Relaxed surfaces of CsRuIrSi2 (I-4m2)

Miller indices refer to the conventional cell with roughly a = 4.1 Å, c = 14.0 Å. A slab's termination, or an adsorbate's site, needn't be the most stable one. Unless it was free, the lattice is the bulk crystal's, which may come from another functional.

A (001) slab (4 Cs, 4 Ir, 4 Ru and 8 Si atoms), relaxed in r2SCAN:
20
Lattice="5.9272 0 0 0 5.9272 0 0 0 30.4002" pbc="T T F"
Cs 0 0 8.521
Si 2.964 0 10.696
Si 0 2.964 10.696
Ru 1.489 1.489 11.712
Ir 4.439 1.488 11.713
Ir 1.488 4.439 11.713
Ru 4.438 4.438 11.712
Si 0 0 12.685
Si 2.964 2.964 12.749
Cs 2.964 0 15.2
Cs 0 2.964 15.2
Si 0 0 17.652
Si 2.964 2.964 17.715
Ir 1.476 1.476 18.688
Ru 4.452 1.475 18.688
Ru 1.475 4.452 18.688
Ir 4.451 4.451 18.688
Si 2.964 0 19.704
Si 0 2.964 19.704
Cs 2.964 2.964 21.879

A (001) slab with H added as an adsorbate (8 Cs, 1 H, 8 Ir, 8 Ru and 16 Si atoms), relaxed in r2SCAN with the first 22 atoms held:
41
Lattice="5.9272 5.9272 0 -5.9272 5.9272 0 0 0 30.4002" pbc="T T F"
Cs 0 0 7.271
Cs 0 5.927 7.271
Si 0 2.964 9.446
Si -2.964 5.927 9.446
Si 2.964 5.927 9.446
Si 0 8.891 9.446
Ir -1.488 1.488 10.463
Ru 1.489 1.489 10.462
Ir -4.439 4.439 10.463
Ru -1.489 4.438 10.462
Ir 1.488 4.439 10.463
Ru 4.438 4.438 10.462
Ir -1.488 7.415 10.463
Ru 1.489 7.416 10.462
Si 0 0 11.435
Si 0 5.927 11.435
Si -2.964 2.964 11.499
Si 2.964 2.964 11.499
Cs 0 2.964 13.95
Cs -2.964 5.927 13.95
Cs 2.964 5.927 13.95
Cs 0 8.891 13.95
Si -5.907 5.933 16.383
Si -0.02 5.922 16.383
Si -2.959 2.979 16.474
Si -2.968 8.875 16.474
Ru -4.451 4.458 17.445
Ru 1.472 4.456 17.419
Ir 4.453 4.457 17.4
Ru -1.476 7.396 17.445
Ir 1.474 7.398 17.4
Ru 4.455 7.398 17.419
Ir -1.484 4.465 17.479
Ir -4.443 7.39 17.479
Si 0 2.964 18.386
Si 2.964 5.927 18.422
Si 0 8.891 18.397
Si -2.964 5.927 18.559
H -2.964 5.927 20.113
Cs -2.939 8.872 20.595
Cs 2.939 8.909 20.595

A (001) slab with CO added as an adsorbate (1 C, 8 Cs, 8 Ir, 1 O, 8 Ru and 16 Si atoms), relaxed in r2SCAN with the first 22 atoms held:
42
Lattice="5.9272 5.9272 0 -5.9272 5.9272 0 0 0 30.4002" pbc="T T F"
Cs 0 0 7.271
Cs 0 5.927 7.271
Si 0 2.964 9.446
Si -2.964 5.927 9.446
Si 2.964 5.927 9.446
Si 0 8.891 9.446
Ir -1.488 1.488 10.463
Ru 1.489 1.489 10.462
Ir -4.439 4.439 10.463
Ru -1.489 4.438 10.462
Ir 1.488 4.439 10.463
Ru 4.438 4.438 10.462
Ir -1.488 7.415 10.463
Ru 1.489 7.416 10.462
Si 0 0 11.435
Si 0 5.927 11.435
Si -2.964 2.964 11.499
Si 2.964 2.964 11.499
Cs 0 2.964 13.95
Cs -2.964 5.927 13.95
Cs 2.964 5.927 13.95
Cs 0 8.891 13.95
Si -0.009 5.924 16.404
Si -2.964 8.883 16.405
Si 2.944 8.891 16.503
Si 0.004 11.843 16.455
Ir 1.479 1.486 17.444
Ru 1.476 4.441 17.403
Ru -1.487 7.4 17.422
Ir -1.481 10.345 17.45
Ir -1.483 4.438 17.468
Ir 1.463 7.402 17.481
Ru 4.449 7.4 17.48
Ru -4.468 4.47 17.753
Si 2.958 5.903 18.411
Si -2.906 5.988 18.438
Si 0.024 2.969 18.469
Si -0.089 8.763 18.58
C 0.725 10.113 19.594
Cs -2.909 8.932 20.699
O 0.849 10.607 20.703
Cs -2.696 2.788 20.807

A (001) slab with CO added as an adsorbate (1 C, 8 Cs, 8 Ir, 1 O, 8 Ru and 16 Si atoms), relaxed in r2SCAN with the first 22 atoms held:
42
Lattice="5.9272 5.9272 0 -5.9272 5.9272 0 0 0 30.4002" pbc="T T F"
Cs 0 0 7.271
Cs 0 5.927 7.271
Si 0 2.964 9.446
Si -2.964 5.927 9.446
Si 2.964 5.927 9.446
Si 0 8.891 9.446
Ir -1.488 1.488 10.463
Ru 1.489 1.489 10.462
Ir -4.439 4.439 10.463
Ru -1.489 4.438 10.462
Ir 1.488 4.439 10.463
Ru 4.438 4.438 10.462
Ir -1.488 7.415 10.463
Ru 1.489 7.416 10.462
Si 0 0 11.435
Si 0 5.927 11.435
Si -2.964 2.964 11.499
Si 2.964 2.964 11.499
Cs 0 2.964 13.95
Cs -2.964 5.927 13.95
Cs 2.964 5.927 13.95
Cs 0 8.891 13.95
Si 2.944 2.983 16.395
Si 0.017 5.91 16.363
Si -0.018 0.02 16.507
Si -2.951 2.952 16.506
Ru -1.479 7.405 17.292
Ru 1.475 4.453 17.42
Ru -1.486 1.486 17.538
Ir -1.486 4.458 17.465
Ir -4.421 7.418 17.481
Ir 1.471 7.413 17.462
Ir -1.491 10.35 17.478
Ru -4.503 4.505 17.821
Si 0.02 2.986 18.492
Si 2.941 5.908 18.492
Si -2.798 6.052 18.543
Si -0.123 8.727 18.533
C -4.943 4.943 19.527
Cs 2.964 2.969 20.746
O 0.733 11.117 20.653
Cs -2.839 2.841 20.791

A (001) slab with CO added as an adsorbate (1 C, 8 Cs, 8 Ir, 1 O, 8 Ru and 16 Si atoms), relaxed in r2SCAN with the first 22 atoms held:
42
Lattice="5.9272 5.9272 0 -5.9272 5.9272 0 0 0 30.4002" pbc="T T F"
Cs 0 0 7.271
Cs 0 5.927 7.271
Si 0 2.964 9.446
Si -2.964 5.927 9.446
Si 2.964 5.927 9.446
Si 0 8.891 9.446
Ir -1.488 1.488 10.463
Ru 1.489 1.489 10.462
Ir -4.439 4.439 10.463
Ru -1.489 4.438 10.462
Ir 1.488 4.439 10.463
Ru 4.438 4.438 10.462
Ir -1.488 7.415 10.463
Ru 1.489 7.416 10.462
Si 0 0 11.435
Si 0 5.927 11.435
Si -2.964 2.964 11.499
Si 2.964 2.964 11.499
Cs 0 2.964 13.95
Cs -2.964 5.927 13.95
Cs 2.964 5.927 13.95
Cs 0 8.891 13.95
Si -0.009 5.936 16.425
Si 0.007 11.845 16.366
Si -2.955 8.873 16.489
Si 2.957 8.889 16.463
Ir -1.482 4.448 17.438
Ru 1.474 4.445 17.436
Ir -4.451 7.387 17.425
Ir 1.467 7.411 17.449
Ru 4.456 7.395 17.401
Ir -1.462 10.368 17.413
Ru 1.471 10.374 17.408
Ru -1.47 7.401 17.476
Si -0.004 2.949 18.4
Si 2.976 5.922 18.381
Si -2.981 5.909 18.455
Si 0.01 8.914 18.501
Cs 2.98 8.807 20.686
Cs -2.951 8.885 20.662
C 0.325 10.605 21.183
O -0.608 11.235 21.402

A (001) slab (8 Cs, 8 Ir, 8 Ru and 16 Si atoms), relaxed in r2SCAN with the first 22 atoms held:
40
Lattice="5.9272 5.9272 0 -5.9272 5.9272 0 0 0 30.4002" pbc="T T F"
Cs 0 0 7.271
Cs 0 5.927 7.271
Si 0 2.964 9.446
Si -2.964 5.927 9.446
Si 2.964 5.927 9.446
Si 0 8.891 9.446
Ir -1.488 1.488 10.463
Ru 1.489 1.489 10.462
Ir -4.439 4.439 10.463
Ru -1.489 4.438 10.462
Ir 1.488 4.439 10.463
Ru 4.438 4.438 10.462
Ir -1.488 7.415 10.463
Ru 1.489 7.416 10.462
Si 0 0 11.435
Si 0 5.927 11.435
Si -2.964 2.964 11.499
Si 2.964 2.964 11.499
Cs 0 2.964 13.95
Cs -2.964 5.927 13.95
Cs 2.964 5.927 13.95
Cs 0 8.891 13.95
Si -5.925 5.927 16.396
Si 0 5.926 16.396
Si -2.962 2.964 16.486
Si 2.963 2.963 16.487
Ru -1.471 1.473 17.437
Ir 1.472 1.474 17.436
Ir -1.471 4.451 17.437
Ru 1.472 4.454 17.437
Ru -1.47 7.401 17.439
Ir 1.474 7.401 17.434
Ir -1.472 10.38 17.434
Ru 1.472 10.379 17.441
Si -2.962 5.927 18.433
Si 2.965 5.926 18.439
Si 0.001 8.89 18.446
Si 0.001 2.962 18.455
Cs -2.962 8.891 20.615
Cs 2.962 8.891 20.61
